Relaxed structures: amorphous Hf41Zr35Si24 oxide

A learned potential made each cell by melting and quenching, and DFT then relaxed it at 0 K.

A cell of the glass, with its volume free (Hf14O68Si8Zr12), relaxed in r2SCAN+rVV10:
102
Lattice="10.9624 0 0 0 10.9624 0 0 0 10.9624" pbc="T T T"
Hf 7.267 2.958 0.057
Hf 4.015 5.558 0.083
O 1.735 2.603 0.23
Si 10.283 5.689 0.196
O 2.768 7.258 0.285
O 5.455 4.036 0.477
Hf 0.83 8.044 0.508
O 4.256 10.209 0.611
O 5.713 1.479 0.723
O 5.207 7.193 0.846
Hf 2.398 0.641 1.02
Hf 10.884 2.839 1.13
O 9.467 4.567 1.092
O 0.664 5.933 1.121
O 1.915 9.637 1.515
Zr 3.73 8.438 1.742
Hf 6.116 10.688 1.747
O 0.519 1.035 1.753
O 3.388 4.77 1.85
O 7.193 8.622 1.981
O 10.552 8.656 2.05
O 7.262 3.028 2.142
Si 6.33 7.229 2.051
Zr 4.997 3.055 2.227
O 7.204 5.923 2.216
O 3.457 1.635 2.349
O 7.97 0.046 2.631
O 9.625 2.52 2.846
O 0.921 3.548 2.831
Hf 8.468 4.597 2.92
O 2.174 7.593 2.946
Zr 1.756 5.369 2.971
O 4.728 9.843 2.983
O 5.16 7.284 3.244
Zr 8.922 9.286 3.231
O 5.786 1.257 3.327
O 9.694 6.037 3.528
Zr 0.998 9.301 3.503
Hf 0.255 1.562 3.85
O 5.482 4.137 3.809
O 10.376 10.632 3.759
O 1.967 0.142 3.878
Zr 7.851 1.697 3.934
Hf 4.012 0.391 4.182
O 3.066 5.242 4.505
O 10.668 8.222 4.643
O 8.14 3.708 4.713
Hf 5.054 5.806 4.654
Si 10.312 6.662 4.898
O 7.956 8.841 4.851
O 0.763 5.837 4.977
O 6.889 6.127 5.349
O 9.821 1.581 5.359
O 3.956 1.979 5.418
O 1.26 2.335 5.504
O 7.204 0.941 5.602
O 3.846 10.042 5.608
O 9.276 6.506 6.119
Si 2.683 2.308 6.296
O 2.852 7.695 6.276
Hf 7.985 4.778 6.435
Hf 2.324 5.805 6.356
Zr 7.414 7.921 6.512
O 4.454 5.574 6.629
O 5.458 8.238 6.63
Si 3.959 8.854 6.692
Hf 10.894 1.393 7.046
O 0.481 10.486 7.026
O 2.889 3.724 7.091
O 6.556 3.454 7.235
O 2.284 1.277 7.513
Zr 7.121 1.386 7.509
O 9.516 4.171 7.511
O 0.858 5.693 7.718
O 7.379 6.173 7.892
O 5.815 0.039 7.983
Zr 4.79 4.21 8.067
O 8.067 8.935 8.14
O 3.478 9.417 8.146
O 9.133 1.123 8.233
O 0.631 3.088 8.205
Si 10.869 4.541 8.291
Hf 1.737 10.296 8.565
O 4.412 2.352 8.891
Zr 2.37 2.589 9.268
O 0.401 0.888 9.373
O 5.37 5.699 9.401
Si 7.005 5.918 9.448
O 6.883 1.743 9.544
O 3.124 4.524 9.572
Zr 5.139 0.44 9.799
Si 9.773 0.851 9.768
O 0.97 9.019 9.807
O 7.678 4.533 9.91
O 10.69 4.739 9.91
O 2.906 0.6 9.975
Zr 8.136 8.928 10.057
O 7.347 7.126 10.409
O 9.438 10.417 10.455
O 9.944 7.213 10.743
O 6.643 10.135 10.695
O 9.367 2.097 10.789

A cell of the glass, with its volume free (Hf14O68Si8Zr12), relaxed in r2SCAN+rVV10:
102
Lattice="10.8844 0 0 0 10.8844 0 0 0 10.8844" pbc="T T T"
O 0.01 0.194 0.052
Zr 6.106 4.69 0.136
O 9.085 6.703 0.093
O 7.076 8.483 0.066
Hf 9.338 4.666 0.451
Si 0.943 2.576 0.569
O 1.901 3.949 0.708
O 0.293 8.372 0.731
O 4.099 8.856 0.707
O 4.221 1.222 0.805
O 10.306 2.978 0.758
O 2.429 6.512 0.793
O 7.087 1.845 1.051
O 4.427 4.42 1.201
O 5.445 6.732 1.209
O 8.956 9.545 1.214
O 7.627 4.78 1.544
O 6.069 10.404 1.533
O 2.08 9.942 1.588
O 1.66 1.801 1.804
Hf 9.727 7.499 1.82
Hf 3.458 2.825 1.907
Hf 0.1 10.261 1.889
Hf 6.414 8.396 2.092
Zr 3.965 10.428 2.157
O 10.292 5.528 2.276
Zr 7.618 0.576 2.459
Hf 3.761 6.039 2.587
O 9.61 0.853 2.754
O 7.937 7.176 2.802
O 10.786 8.544 3.23
O 4.827 8.85 3.181
O 4.374 1.695 3.371
O 6.115 3.748 3.508
O 3.193 4.232 3.451
Zr 7.071 5.467 3.631
O 7.608 9.56 3.554
O 0.768 0.038 3.73
Si 10.37 4.851 3.766
O 5.294 6.435 3.829
O 2.616 7.276 3.811
O 0.176 3.427 3.869
O 6.902 1.347 4.158
Si 5.661 2.368 4.189
O 3.227 10.28 4.288
Zr 10.489 1.585 4.441
O 8.876 4.771 4.441
O 0.162 5.917 4.771
Si 1.883 10.868 4.906
Zr 0.787 7.826 4.955
Zr 4.118 8.309 5.131
O 1.695 1.559 5.314
Hf 7.83 8.734 5.33
O 5.048 2.757 5.639
Zr 2.936 3.213 5.57
O 7.407 6.607 5.625
O 5.887 9.111 5.648
O 9.718 8.029 5.663
O 9.679 0.923 6.047
O 1.189 9.857 5.964
O 2.251 4.878 6.177
Hf 9.45 5.931 6.385
O 2.293 7.775 6.432
O 4.65 6.931 6.487
O 7.85 10.019 6.926
O 3.815 9.88 6.966
O 9.614 4.132 7.255
O 3.268 2.564 7.403
O 7.024 4.068 7.471
Hf 6.326 6.212 7.521
O 0.137 6.506 7.46
Zr 2.983 6.083 7.564
Zr 5.746 10.042 7.612
O 4.682 4.923 7.688
Zr 5.145 2.945 7.848
Hf 2.079 9.366 7.827
Zr 9.207 0.237 7.923
O 8.468 6.548 8.04
O 5.948 1.105 8.221
Si 8.426 3.599 8.196
O 6.201 8.133 8.227
O 0.41 0.067 8.275
O 8.628 2.018 8.407
O 3.421 7.911 9.09
O 1.005 8.204 9.138
Hf 10.154 7.143 9.178
O 2.628 5.211 9.341
O 9.281 9.021 9.325
O 5.965 6.05 9.6
O 5.284 10.041 9.628
Si 1.038 0.479 9.731
O 8.271 4.21 9.738
O 2.344 10.378 9.713
O 5.552 3.019 9.922
O 7.829 0.031 9.974
O 1.367 2.052 9.959
Hf 5.243 7.989 10.07
O 0.227 5.507 10.342
Hf 5.945 0.983 10.466
Si 8.311 9.488 10.543
Si 1.82 5.33 10.687
Hf 2.19 8.544 10.877

A cell of the glass, with its volume free (Hf14O68Si8Zr12), relaxed in r2SCAN+rVV10:
102
Lattice="10.7938 0 0 0 10.7938 0 0 0 10.7938" pbc="T T T"
O 4.809 3.146 0.113
Zr 8.619 9.598 0.109
O 2.442 1.172 0.21
O 4.507 7.19 0.279
Zr 5.428 5.093 0.618
O 10.572 0.43 0.792
Zr 6.198 1.858 0.773
O 7.348 0.079 1.026
O 3.353 4.804 0.981
Si 9.172 5.029 1.001
O 10.634 5.765 0.971
O 10.087 8.322 1.024
O 1.893 7.11 1.126
O 1.287 3.283 1.206
O 3.102 9.527 1.209
O 6.85 3.735 1.436
Si 3.109 0.319 1.496
O 8.065 6.085 1.553
O 4.684 0.702 1.721
Zr 1.666 5.221 1.897
O 9.493 3.774 1.998
Zr 3.721 7.8 2.031
Hf 0.403 1.671 2.099
O 5.352 6.049 2.428
O 8.192 8.956 2.412
Si 9.737 8.444 2.629
O 2.08 0.772 2.716
O 5.656 8.579 2.706
O 6.763 1.673 2.946
Hf 6.647 10.403 2.896
Zr 6.977 6.93 3.006
Hf 7.927 3.238 3.144
O 9.565 1.468 3.24
O 2.899 6.273 3.327
O 0.096 9.272 3.336
O 9.369 7.193 3.668
O 3.077 8.872 3.884
O 7.225 4.836 4.166
O 1.233 4.737 4.269
O 7.862 10.447 4.56
O 5.317 10.545 4.566
Si 2.194 6.022 4.768
Hf 1.253 9.092 4.968
Si 4.05 9.628 4.952
Hf 9.369 0.968 5.147
O 8.758 2.985 5.11
O 1.084 7.144 5.119
O 7.248 7.409 5.1
Si 8.913 7.163 5.277
O 0.42 2.256 5.446
O 0.086 10.592 5.604
O 9.311 5.641 5.657
O 2.821 10.42 5.702
Hf 10.694 4.129 5.756
O 4.83 8.474 5.808
O 3.222 5.959 6.024
Hf 7.559 4.311 6.223
O 9.384 8.363 6.215
Zr 6.7 9.795 6.23
O 3.341 2.369 6.388
O 5.536 4.658 6.421
Zr 1.755 1.203 6.64
Hf 5.584 6.718 6.629
O 8.35 0.138 6.959
O 5.454 0.173 7.249
O 6.909 2.632 7.18
O 1.044 4.705 7.236
O 1.146 8.974 7.151
O 7.486 5.968 7.415
Hf 4.854 2.89 7.483
O 9.382 3.659 7.504
O 6.603 8.312 7.698
Hf 9.984 9.668 7.715
O 10.646 0.924 7.761
Zr 2.685 5.753 8.112
O 4.487 6.789 8.212
O 2.146 0.188 8.355
Zr 8.492 1.823 8.493
Si 2.088 9.257 8.515
O 3.781 9.376 8.631
Si 4.72 0.016 8.716
O 3.834 4.174 8.69
O 4.305 1.56 8.984
O 1.485 2.643 8.964
Hf 10.712 4.16 9.048
O 10.288 6.188 8.991
O 2.107 7.572 8.965
O 9.358 8.357 9.148
Hf 8.204 6.574 9.194
O 9.182 0.012 9.397
Zr 5.441 8.106 9.604
O 0.822 9.491 9.634
Hf 0.587 0.896 9.735
O 7.125 1.983 9.812
O 1.652 5.082 9.84
O 6.372 5.911 9.848
O 5.688 10.176 9.842
O 9.949 2.454 9.852
O 8.816 4.77 10.23
Hf 2.857 3.22 10.391
Zr 0.556 7.34 10.352
O 7.325 8.119 10.465

A cell of the glass, with its volume free (Hf13O64Si8Zr11), relaxed in r2SCAN+rVV10:
96
Lattice="10.5864 0 0 0 10.5864 0 0 0 10.5864" pbc="T T T"
Si 1.032 0.954 0.189
O 2.173 3.598 0.185
O 4.251 6.906 0.438
O 5.011 4.264 0.622
O 2.569 0.794 0.707
Si 8.455 4.161 0.693
Zr 0.967 4.931 0.84
O 7.274 7.931 0.84
O 5.838 1.427 0.92
Zr 6.14 5.762 0.905
Hf 9.281 8.804 1.158
O 0.176 1.689 1.39
O 8.378 0.215 1.512
O 8.21 2.824 1.515
Hf 2.492 7.618 1.535
Hf 4.279 0.276 1.744
O 8.102 5.291 1.829
O 0.179 7.606 1.789
O 2.468 5.753 2.227
Si 9.712 0.83 2.261
O 4.229 8.834 2.387
O 10.443 10.034 2.631
Hf 6.921 1.655 2.655
O 0.269 4.434 2.743
Hf 6.564 8.464 2.772
O 6.098 10.368 2.843
O 5.751 6.489 2.917
O 4.827 2.118 3.036
O 8.566 8.335 3.075
O 1.916 8.562 3.198
O 9.014 1.662 3.486
O 3.197 0.402 3.612
Hf 9.12 4.074 3.673
O 7.103 3.483 3.777
O 2.255 2.828 3.878
Zr 10.579 8.364 3.949
Zr 2.026 4.828 4.003
Si 3.559 1.935 4.062
O 4.23 4.622 4.265
Si 4.984 6.058 4.323
O 0.811 6.498 4.503
Hf 3.371 9.076 4.481
O 3.938 7.174 4.759
O 6.585 8.418 4.832
O 6.87 1.202 5.026
O 8.821 5.49 4.993
O 10.056 3.154 5.219
Zr 5.938 3.455 5.332
O 10.243 10.53 5.278
O 6.113 5.654 5.456
Zr 8.893 1.443 5.62
O 4.233 2.228 5.566
O 1.683 9.063 5.628
O 9.526 7.828 5.734
Hf 7.709 6.967 5.928
O 4.404 10.151 5.873
O 1.627 4.638 6.021
Hf 6.425 10.021 6.212
Zr 0.072 6.088 6.396
Si 0.856 10.241 6.353
O 1.734 1.039 6.472
O 7.254 3.413 6.818
O 8.212 0.131 7.038
Zr 1.001 3.006 7.056
O 6.956 8.334 7.329
Zr 3.837 1.154 7.403
O 9.71 2.089 7.428
O 8.327 6.149 7.731
O 1.034 7.172 7.683
O 10.367 4.499 7.797
O 0.227 9.795 7.808
O 5.643 0.159 7.909
O 2.783 2.889 7.995
Zr 8.51 3.901 8.327
O 2.91 10.401 8.52
O 4.078 8.093 8.62
O 3.847 5.398 8.744
Hf 9.451 0.519 8.77
O 4.972 2.18 8.979
Zr 7.653 7.796 9.116
O 8.042 1.995 9.316
Hf 0.822 8.192 9.288
O 0.596 1.626 9.363
Si 4.435 6.726 9.401
O 6.069 6.568 9.459
Si 3.67 9.406 9.505
O 7.896 9.869 9.549
Hf 6.41 0.85 9.677
Hf 3.794 3.66 9.687
O 9.547 7.761 9.871
O 7.438 4.558 10.058
O 1.499 6.597 10.423
O 4.871 9.981 10.423
O 9.859 4.259 10.497
O 2.45 8.889 10.464
O 0.069 10.093 10.476

A cell of the glass, with its volume free (Hf14O68Si8Zr12), relaxed in r2SCAN+rVV10:
102
Lattice="10.8722 0 0 0 10.8722 0 0 0 10.8722" pbc="T T T"
O 0.117 3.87 0.024
Zr 1.234 2.127 0.448
O 8.318 2.375 0.478
Zr 3.274 9.85 0.763
O 5.253 3.393 0.911
Zr 2.646 6.318 0.958
O 7.523 7.286 1.005
O 5.102 8.8 1.2
O 9.689 0.142 1.386
Si 4.173 2.2 1.408
O 1.533 0.19 1.523
Zr 9.478 3.912 1.46
O 9.704 6.055 1.536
O 7.093 0.383 1.636
Si 8.456 1.194 1.619
O 4.357 0.554 1.676
O 4.424 6 1.875
O 0.108 2.608 2.115
O 2.772 2.821 2.076
O 7.453 4.614 2.086
O 2.818 8.223 2.107
Si 0.135 10.573 2.247
O 1.476 5.618 2.464
Hf 8.109 6.494 2.747
Hf 5.606 4.514 2.815
O 0.24 9.053 2.771
O 8.678 2.196 2.935
O 4.97 2.423 3.036
Hf 5.84 0.223 3.138
Hf 4.836 7.931 3.192
O 9.983 4.593 3.511
O 6.754 9.164 3.45
O 10.782 0.566 3.636
O 6.198 6.422 3.573
Si 0.657 5.122 3.78
Hf 1.645 8.121 4.001
Zr 3.128 2.911 4.12
O 4.485 9.929 4.108
Hf 10.341 2.48 4.208
O 8.677 7.585 4.273
O 1.227 3.695 4.41
O 3.469 7.55 4.517
O 6.839 1.094 4.577
O 6.667 3.927 4.555
O 4.194 4.507 4.609
Si 7.755 8.843 4.731
O 0.973 6.32 4.811
O 1.888 10.041 4.825
O 8.738 10.06 5.138
Si 7.213 2.527 5.162
O 3.67 1.566 5.342
Zr 10.685 10.37 5.447
O 8.754 2.752 5.675
O 0.327 8.431 5.659
Hf 3.504 10.501 5.818
O 0.278 1.539 5.859
O 6.699 8.478 5.931
O 9.994 5.261 6.07
Zr 5.411 4.52 6.316
O 6.313 2.574 6.56
Hf 0.079 6.819 6.8
O 7.253 5.337 6.97
O 4.961 6.315 7.197
O 8.976 7.811 7.176
O 3.56 9.102 7.276
Hf 8.998 4.272 7.384
Hf 6.885 7.283 7.464
O 10.419 10.593 7.495
O 5.133 0.199 7.588
O 2.541 0.783 7.578
O 4.28 3.81 7.927
O 1.888 5.875 7.862
Zr 0.647 1.449 7.994
O 10.606 3.275 8.025
Zr 6.886 1.284 8.141
O 0.485 8.234 8.347
Si 4.541 9.705 8.391
Hf 9.335 9.246 8.495
O 7.816 3.027 8.645
O 9.961 5.74 8.642
O 7.883 10.562 8.641
Hf 3.728 1.889 8.813
Hf 3.779 5.754 8.784
O 5.658 8.568 8.761
O 1.956 2.864 8.996
Zr 0.858 4.643 9.201
O 7.722 7.518 9.37
O 5.689 1.983 9.552
O 3.999 10.391 9.756
O 0.346 1.023 9.945
O 5.761 5.509 9.855
Si 0.678 8.176 9.944
O 3.81 7.237 10.218
Zr 6.775 3.688 10.35
O 2.718 4.901 10.347
O 9.989 8.615 10.354
O 8.428 4.793 10.544
O 0.724 6.641 10.527
Hf 9.189 6.615 10.548
Zr 5.899 7.517 10.623
O 1.777 9.084 10.577
O 3.32 1.887 10.816

A cell of the glass, with its volume free (Hf14O68Si8Zr12), relaxed in r2SCAN+rVV10:
102
Lattice="10.899 0 0 0 10.899 0 0 0 10.899" pbc="T T T"
Si 9.778 8.894 0.037
O 4.551 0.329 0.067
Si 8.573 5.126 0.072
O 2.92 8.085 0.119
O 10.795 7.716 0.551
O 10.166 2.179 0.888
O 1.424 3.878 0.995
O 4.751 5.753 1.04
O 8.656 9.301 1.069
O 6.771 0.516 1.168
O 3.91 2.847 1.179
Hf 8.188 2.001 1.439
O 9.423 4.842 1.367
O 5.785 8.577 1.4
O 1.806 6.309 1.735
Hf 3.054 4.638 1.891
Zr 5.031 1.171 2.147
Zr 0.322 3.124 2.404
O 3.241 10.71 2.475
O 6.467 2.646 2.563
Hf 5.577 7 2.585
O 9.226 7.039 2.67
Hf 0.238 7.297 2.672
O 0.623 9.418 2.735
Zr 7.531 9.729 2.683
O 0.961 1.223 2.791
O 8.564 0.665 2.935
O 6.787 5.322 2.911
O 9.137 3.093 3.044
Si 1.668 10.698 2.958
Hf 8.745 5.223 3.286
O 5.679 10.549 3.373
O 10.89 5.116 3.548
O 4.279 5.322 3.489
O 2.188 3.648 3.562
O 4.118 7.831 3.666
O 6.871 8.015 3.818
O 4.344 2.315 3.968
Zr 5.774 3.923 4.132
O 8.98 9.364 4.254
Hf 4.037 9.807 4.44
O 2.003 10.257 4.536
Hf 8.798 1.783 4.655
O 0.287 7.525 4.683
Si 3.041 2.922 4.801
O 7.581 3.661 5.04
Hf 0.047 9.519 5.085
O 8.821 6.125 5.186
O 10.349 0.625 5.393
Zr 3.983 6.437 5.377
O 7.241 0.975 5.492
O 10.133 3.159 5.496
O 2.135 1.875 5.605
Zr 0.173 5.435 5.55
O 5.925 5.583 5.624
Hf 8.026 8.137 5.551
O 3.789 4.031 5.78
O 2.056 6.111 5.817
O 4.738 0.083 5.872
O 3.899 8.438 5.961
Si 6.265 0.056 6.406
O 6.774 9.401 6.361
Hf 0.435 2.023 6.633
Zr 7.683 5.033 6.624
O 9.659 8.834 6.666
O 1.154 4 6.769
O 1.285 9.374 6.81
O 9.812 5.222 7.254
O 7.479 6.937 7.46
O 3.78 6.469 7.585
Zr 2.911 8.416 7.706
Zr 2.752 4.705 7.789
O 6.444 0.608 7.906
O 10.847 0.499 8.043
O 7.403 3.71 8.132
Hf 10.751 9.377 8.249
O 3.234 2.998 8.606
O 10.604 2.96 8.601
Si 10.531 4.596 8.579
O 1.035 5.338 8.942
O 1.198 8 8.949
O 3.834 9.627 8.851
Hf 7.246 7.643 9.299
Si 6.577 3.631 9.502
O 5.587 4.896 9.45
O 9.166 8.389 9.463
O 9.562 5.156 9.728
Zr 6.661 0.503 9.833
O 5.211 7.33 9.813
O 6.501 9.415 9.783
O 5.688 2.349 9.862
Zr 10.618 1.331 9.992
O 3.146 5.478 10.053
O 8.465 1.207 10.246
Zr 3.437 1.993 10.285
Si 4.682 5.897 10.324
O 10.648 10.132 10.32
O 1.658 1.272 10.407
Hf 1.545 6.774 10.56
Hf 4.525 9.145 10.71
O 7.579 3.786 10.83
O 7.63 6.428 10.837
